Relaxed crystal structures

CrTi3(PO4)6 (R3), relaxed in HSE06:
{"group": "R3", "cell": {"a": 8.432, "c": 21.676}, "sites": [["Cr", "3a", 0, 0, -0.0007], ["Ti", "3a", 0, 0, 0.2169], ["Ti", "3a", 0, 0, 0.499], ["Ti", "3a", 0, 0, 0.7206], ["P", "9b", 0.0034, 0.2807, 0.1086], ["P", "9b", 0.0077, 0.7235, 0.6092], ["O", "9b", 0.0304, 0.8263, 0.2659], ["O", "9b", 0.0206, 0.1857, 0.0496], ["O", "9b", 0.009, 0.193, 0.767], ["O", "9b", 0.0608, 0.8486, 0.5538], ["O", "9b", 0.1527, 0.6773, 0.3342], ["O", "9b", 0.1764, 0.4671, 0.8308], ["O", "9b", 0.1861, 0.4567, 0.117], ["O", "9b", 0.1734, 0.6873, 0.6205]]}

CrB2P4 (P63/mmc), relaxed in HSE06:
{"group": "P6_3/mmc", "cell": {"a": 3.225, "c": 20.089}, "sites": [["Cr", "2d", "1/3", "2/3", 0.75], ["B", "4f", "1/3", "2/3", 0.0853], ["P", "4f", "1/3", "2/3", 0.1822], ["P", "4e", 0, 0, 0.0551]]}

WB2P4 (P63/mmc), relaxed in HSE06:
{"group": "P6_3/mmc", "cell": {"a": 3.262, "c": 20.545}, "sites": [["W", "2d", "1/3", "2/3", 0.75], ["B", "4f", "1/3", "2/3", 0.0831], ["P", "4f", "1/3", "2/3", 0.1776], ["P", "4e", 0, 0, 0.0539]]}

Mo2CrB6P12 (P-62m), relaxed in HSE06:
{"group": "P-62m", "cell": {"a": 5.576, "c": 10.217}, "sites": [["Cr", "1a", 0, 0, 0], ["Mo", "2c", "1/3", "2/3", 0], ["P", "6i", 0.3196, 0, 0.1405], ["B", "6i", 0.3308, 0, 0.3313], ["P", "2e", 0, 0, 0.3924], ["P", "4h", "1/3", "2/3", 0.3905]]}

Mo2CrHg3B6P12 (P-62m), relaxed in HSE06:
{"group": "P-62m", "cell": {"a": 5.55, "c": 13.059}, "sites": [["Cr", "1a", 0, 0, 0], ["Mo", "2c", "1/3", "2/3", 0], ["P", "6i", 0.3218, 0, 0.1135], ["B", "6i", 0.3309, 0, 0.2631], ["P", "2e", 0, 0, 0.3129], ["P", "4h", "1/3", "2/3", 0.3108], ["Hg", "1b", 0, 0, 0.5], ["Hg", "2d", "1/3", "2/3", 0.5]]}

Li4Mo3CrSi4B4P16 (R3m), relaxed in HSE06:
{"group": "R3m", "cell": {"a": 6.626, "c": 38.442}, "sites": [["Cr", "3a", 0, 0, 0.0019], ["Mo", "9b", 0.4981, 0.5019, 0.0016], ["P", "9b", 0.8375, 0.1625, 0.0396], ["P", "3a", 0, 0, 0.374], ["P", "9b", 0.8389, 0.1611, 0.9656], ["P", "3a", 0, 0, 0.2973], ["B", "9b", 0.8343, 0.1657, 0.0905], ["B", "3a", 0, 0, 0.4246], ["Si", "9b", 0.8345, 0.1655, 0.9082], ["Si", "3a", 0, 0, 0.2401], ["P", "3a", 0, 0, 0.1087], ["P", "9b", 0.5004, 0.4996, 0.1081], ["P", "3a", 0, 0, 0.8785], ["P", "9b", 0.5015, 0.4985, 0.8791], ["Li", "9b", 0.8321, 0.1679, 0.1525], ["Li", "3a", 0, 0, 0.4861]]}

Mo2CrSi2B6P12 (C2), relaxed in HSE06:
{"group": "C2", "cell": {"a": 9.585, "b": 5.521, "c": 13.919, "beta": 103.64}, "sites": [["Cr", "2a", 0, 0.0117, 0], ["Mo", "4c", 0.3389, -0.0063, 0], ["P", "4c", 0.8754, 0.8421, 0.098], ["P", "4c", 0.1978, 0.8399, 0.1099], ["P", "4c", 0.0391, 0.32, 0.114], ["B", "4c", 0.9163, 0.8358, 0.2349], ["B", "4c", 0.2546, 0.8349, 0.2599], ["B", "4c", 0.0902, 0.3308, 0.2623], ["P", "4c", 0.0959, 0.9911, 0.3032], ["P", "4c", 0.7782, 0.9922, 0.2988], ["P", "4c", 0.9356, 0.5174, 0.2986], ["Si", "4c", 0.9724, 0.831, 0.4117]]}

Li2MgCrRe2B6P12 (Cm), relaxed in r2SCAN:
{"group": "Cm", "cell": {"a": 5.535, "b": 9.587, "c": 12.345, "beta": 98.54}, "sites": [["Cr", "2a", -0.0027, 0, 0.0023], ["Re", "4b", 0.0013, 0.332, 0.0023], ["P", "2a", 0.3609, 0, 0.12], ["P", "4b", 0.8788, 0.161, 0.1228], ["B", "2a", 0.4234, 0, 0.2789], ["B", "4b", 0.9271, 0.166, 0.2835], ["P", "2a", 0.1142, 0, 0.3402], ["P", "4b", 0.1098, 0.3345, 0.3378], ["P", "2a", 0.2822, 0, 0.8831], ["P", "4b", 0.7993, 0.1612, 0.8819], ["B", "2a", 0.2394, 0, 0.7226], ["B", "4b", 0.7411, 0.1659, 0.7219], ["P", "2a", 0.8874, 0, 0.6639], ["P", "4b", 0.889, 0.334, 0.6665], ["Mg", "2a", 0.4989, 0, 0.5009], ["Li", "4b", 0.497, 0.3329, 0.4962]]}

Na2CaCrRe2B6P12 (Cm), relaxed in HSE06:
{"group": "Cm", "cell": {"a": 5.557, "b": 9.626, "c": 12.803, "beta": 98.27}, "sites": [["Cr", "2a", -0.0006, 0, 0.0003], ["Re", "4b", 0.0002, 0.333, 0.0003], ["P", "2a", 0.3589, 0, 0.1141], ["P", "4b", 0.8772, 0.1606, 0.1145], ["B", "2a", 0.4204, 0, 0.2678], ["B", "4b", 0.923, 0.1659, 0.2686], ["P", "2a", 0.1065, 0, 0.3234], ["P", "4b", 0.1064, 0.3331, 0.3209], ["P", "2a", 0.2835, 0, 0.8863], ["P", "4b", 0.8014, 0.1605, 0.886], ["B", "2a", 0.2434, 0, 0.732], ["B", "4b", 0.7448, 0.1656, 0.7318], ["P", "2a", 0.894, 0, 0.6772], ["P", "4b", 0.8932, 0.333, 0.6797], ["Ca", "2a", 0.4999, 0, 0.5], ["Na", "4b", 0.4997, 0.3327, 0.4997]]}

Na2CaCrRe2B9P15 (Cm), relaxed in HSE06:
{"group": "Cm", "cell": {"a": 5.555, "b": 9.622, "c": 15.269, "beta": 90.03}, "sites": [["Cr", "2a", -0.0008, 0, 0.0005], ["Re", "4b", 0.0001, 0.333, 0.0005], ["P", "2a", 0.3211, 0, 0.0947], ["P", "4b", 0.8394, 0.1605, 0.0949], ["B", "2a", 0.3318, 0, 0.222], ["B", "4b", 0.8343, 0.1658, 0.2222], ["P", "2a", 0.0003, 0, 0.2659], ["P", "4b", 0.0001, 0.3334, 0.2641], ["B", "2a", 0.0011, 0, 0.3938], ["B", "4b", -0.0001, 0.3337, 0.3926], ["P", "2a", 0.6676, 0, 0.4372], ["P", "4b", 0.6667, 0.3323, 0.4372], ["P", "2a", 0.3208, 0, 0.9059], ["P", "4b", 0.8391, 0.1606, 0.9054], ["B", "2a", 0.3313, 0, 0.7784], ["B", "4b", 0.8336, 0.1659, 0.7776], ["P", "2a", -0.0007, 0, 0.7321], ["P", "4b", -0.0005, 0.3333, 0.7342], ["Ca", "2a", 0.3336, 0, 0.5839], ["Na", "4b", 0.333, 0.333, 0.5853]]}

Na3CaCrRe3B8P16 (R3m), relaxed in HSE06:
{"group": "R3m", "cell": {"a": 6.41, "c": 38.19}, "sites": [["Cr", "3a", 0, 0, 0.0002], ["Re", "9b", 0.4989, 0.5011, 0.0001], ["P", "9b", 0.8392, 0.1608, 0.0382], ["P", "3a", 0, 0, 0.3725], ["P", "9b", 0.8394, 0.1606, 0.9622], ["P", "3a", 0, 0, 0.2941], ["B", "9b", 0.8346, 0.1654, 0.0894], ["B", "3a", 0, 0, 0.4231], ["B", "9b", 0.8344, 0.1656, 0.911], ["B", "3a", 0, 0, 0.2429], ["P", "3a", 0, 0, 0.1079], ["P", "9b", 0.5009, 0.4991, 0.1069], ["P", "3a", 0, 0, 0.8925], ["P", "9b", 0.501, 0.499, 0.8932], ["Na", "9b", 0.8333, 0.1667, 0.1668], ["Ca", "3a", 0, 0, 0.4994]]}

Li2MgCrRe2B6P12 (Cm), relaxed in HSE06:
{"group": "Cm", "cell": {"a": 5.497, "b": 9.523, "c": 12.337, "beta": 98.45}, "sites": [["Cr", "2a", -0.0037, 0, 0.0024], ["Re", "4b", 0.0019, 0.3315, 0.0023], ["P", "2a", 0.3594, 0, 0.1195], ["P", "4b", 0.8793, 0.1604, 0.1228], ["B", "2a", 0.4223, 0, 0.2779], ["B", "4b", 0.9266, 0.1659, 0.2829], ["P", "2a", 0.1137, 0, 0.3397], ["P", "4b", 0.109, 0.3346, 0.3369], ["P", "2a", 0.2812, 0, 0.8837], ["P", "4b", 0.8003, 0.1605, 0.8819], ["B", "2a", 0.2399, 0, 0.7237], ["B", "4b", 0.742, 0.1658, 0.7225], ["P", "2a", 0.8884, 0, 0.6645], ["P", "4b", 0.8898, 0.334, 0.6675], ["Mg", "2a", 0.4986, 0, 0.501], ["Li", "4b", 0.4966, 0.3329, 0.4959]]}

Li2MgCrRe2B6P12 (P31m), relaxed in HSE06:
{"group": "P31m", "cell": {"a": 5.514, "c": 12.081}, "sites": [["Cr", "1a", 0, 0, 0.0058], ["Re", "2b", "1/3", "2/3", 0.0025], ["P", "3c", 0.3228, 0, 0.1235], ["B", "3c", 0.3329, 0, 0.2841], ["P", "1a", 0, 0, 0.3381], ["P", "2b", "1/3", "2/3", 0.3384], ["B", "1a", 0, 0, 0.4981], ["B", "2b", "1/3", "2/3", 0.5013], ["P", "3c", 0.6675, 0, 0.5574], ["Mg", "1a", 0, 0, 0.7176], ["Li", "2b", "1/3", "2/3", 0.7241], ["P", "3c", 0.319, 0, 0.8804]]}

Li2MgCrRe2B6P12 (Cmc21), relaxed in HSE06:
{"group": "Cmc2_1", "cell": {"a": 9.54, "b": 5.507, "c": 24.205}, "sites": [["Cr", "4a", 0, 0.67, 0.0031], ["Re", "8b", 0.3337, 0.6675, 0.0019], ["P", "4a", 0, 0.9913, 0.0621], ["P", "8b", 0.1611, 0.5069, 0.0619], ["B", "4a", 0, 1.0012, 0.1423], ["B", "8b", 0.1663, 0.5021, 0.1421], ["P", "4a", 0, 0.6684, 0.1691], ["P", "8b", 0.3333, 0.6685, 0.1692], ["B", "4a", 0, 0.6683, 0.249], ["B", "8b", 0.3334, 0.6685, 0.2505], ["P", "4a", 0, 0.3368, 0.2786], ["P", "8b", 0.3342, 0.3343, 0.2786], ["Mg", "4a", 0, 0.671, 0.36], ["Li", "8b", 0.3335, 0.6688, 0.3569], ["P", "4a", 0, 0.9868, 0.9399], ["P", "8b", 0.159, 0.5096, 0.9405]]}
